Relaxed surfaces of CaRhTeO6 (P312)

Miller indices refer to the conventional cell with roughly a = 5.2 Å, c = 5.1 Å. A slab's termination, or an adsorbate's site, needn't be the most stable one. Unless it was free, the lattice is the bulk crystal's, which may come from another functional.

A (0001) slab (10 Ca, 60 O, 10 Rh and 10 Te atoms, net moment 10 μB), relaxed in r2SCAN+rVV10 with the first 32 atoms held:
90
Lattice="5.2161 0 0 0 8.8724 0 0 0 39.8724" pbc="T T F"
O 0.82 1.644 16.048
O 3.486 2.804 16.046
O 0.626 4.397 16.012
O 3.428 6.08 16.048
O 0.878 7.24 16.046
O 3.234 8.833 16.012
Ca 5.096 0.02 17.451
Ca 2.488 4.456 17.451
O 4.156 1.644 18.854
O 1.489 2.804 18.855
O 4.35 4.397 18.89
O 1.548 6.08 18.854
O 4.097 7.24 18.855
O 1.742 8.833 18.89
Rh 2.458 1.524 19.936
Te 5.066 2.949 19.936
Rh 5.066 5.96 19.936
Te 2.458 7.385 19.936
O 0.76 1.644 21.018
O 3.426 2.804 21.017
O 0.566 4.397 20.983
O 3.368 6.08 21.018
O 0.818 7.24 21.017
O 3.174 8.833 20.983
Ca 5.036 0.02 22.421
Ca 2.428 4.456 22.421
O 4.096 1.644 23.825
O 1.429 2.804 23.826
O 1.487 6.08 23.825
O 4.037 7.24 23.826
O 4.29 4.397 23.86
O 1.682 8.833 23.86
Ca 5.198 8.808 8.014
O 1.592 2.722 8.838
O 1.975 8.864 8.84
O 4.274 1.699 8.866
O 4.534 4.444 8.903
O 1.527 6.188 8.872
O 4.073 7.197 8.851
Rh 2.6 1.555 9.961
Te 0.014 2.978 9.977
Rh 5.118 5.896 9.963
Te 2.518 7.379 9.994
O 0.893 1.636 11.04
O 3.577 2.833 11.044
O 0.719 4.415 11.044
O 0.901 7.364 11.019
O 3.298 8.827 10.998
O 3.489 6.08 11.072
Ca 5.152 0.024 12.471
Ca 2.554 4.441 12.493
O 4.214 1.648 13.882
O 1.546 2.8 13.883
O 4.413 4.397 13.919
O 1.609 6.078 13.883
O 4.156 7.238 13.882
O 1.801 8.834 13.919
Rh 2.518 1.523 14.966
Te 5.126 2.949 14.967
Rh 5.127 5.961 14.965
Te 2.518 7.385 14.964
Rh 2.397 1.524 24.907
Te 5.006 2.949 24.908
Rh 5.006 5.959 24.906
Te 2.398 7.385 24.906
O 0.699 1.642 25.989
O 3.367 2.802 25.991
O 0.506 4.398 25.953
O 3.31 6.084 25.99
O 0.762 7.236 25.99
O 3.11 8.833 25.954
Ca 4.97 0.005 27.379
Ca 2.372 4.46 27.401
O 4.035 1.644 28.801
O 1.414 6.073 28.833
O 3.947 7.269 28.829
O 1.588 8.851 28.829
O 1.407 2.928 28.854
O 4.225 4.391 28.874
Rh 2.406 1.46 29.909
Te 5.006 2.942 29.878
Rh 4.924 5.992 29.911
Te 2.293 7.415 29.895
O 2.99 0.008 30.97
O 0.781 1.752 31
O 3.451 2.761 31.021
O 0.332 4.428 31.032
O 3.25 6.135 31.006
O 0.716 7.159 31.034
Ca 2.325 4.371 31.858
